Crystal record: ScIn3Bi2O4 (Amm2)

ScIn3Bi2O4 was built from Sc2BiO2 (I4/mmm; itself a constructed crystal) by replacing 75% of the Sc by In in an ordered pattern.

Method
r2SCAN: meta-GGA DFT (our DFT code), gave the structure
HSE06: hybrid DFT (our DFT code), relaxed for itself
PBEsol: plane-wave DFT (our DFT code), relaxed for itself
MACE-MPA-0: machine-learned potential, relaxed for itself

Computing times, on virtual CPUs of a shared AMD EPYC server
Method | k-points | One run
r2SCAN (our DFT code) | 7×7×7 | 2.7 min on 1 CPU
r2SCAN (VASP) | 7×7×7 | not given
PBEsol (our DFT code) | 7×7×7 | 1.9 min on 1 CPU
r2SCAN (our DFT code, second run) | 7×7×7 | 80 s on 1 CPU
HSE06 (our DFT code) | 7×7×7 | 93 s on 8 CPUs
MACE-MPA-0 | n/a | under 1 s on 1 CPU
One run is the wall time to compute the 10-atom cell from scratch, at fixed geometry with those k-points, plus any analysis of its bands, orbitals and charges, which differs between methods.

A machine-learned potential finds that this structure, once disturbed, distorts and gains at least 93 meV per atom. HSE06 tends to make a metal's bands too wide and its moments too large, so a GGA is often nearer to measurement. The density of states is a broadened average over interpolated bands, and can be 20% or more from the value at the Fermi level itself.

Structure
The crystal is orthorhombic (Amm2). Its primitive cell in POSCAR format:
ScIn3Bi2O4
1.0
3.753 3.753 0
3.7489 -3.7489 0
-1.8765 -1.8765 -6.6963
O In Sc Bi
4 3 1 2
Direct
0.4989 0.2468 0.5039
0.005 0.7532 0.5039
0.005 0.2468 0.5039
0.4989 0.7532 0.5039
0.6679 0 0.3357
0.1672 0.5 0.3343
0.8331 0.5 0.6663
0.3165 0 0.633
0.0035 0 0.0071
0.504 0.5 0.008

Properties
Property | r2SCAN | HSE06 | PBEsol | MACE-MPA-0
Formation energy (eV/atom) | −1.402 | −1.267 | −1.285 | −1.316
Volume per atom (Å³) | 18.84 | 18.79 | 18.49 | 19.33
Density of states within 0.4 eV of E_F (states/eV per atom) | 0.23 | 0.20 | 0.25 | n/a

It has no band gap in r2SCAN. It has none in HSE06 either.

Stability
At 0 K, PBEsol finds it unstable, with imaginary vibration at the zone centre (down to 44i cm⁻¹).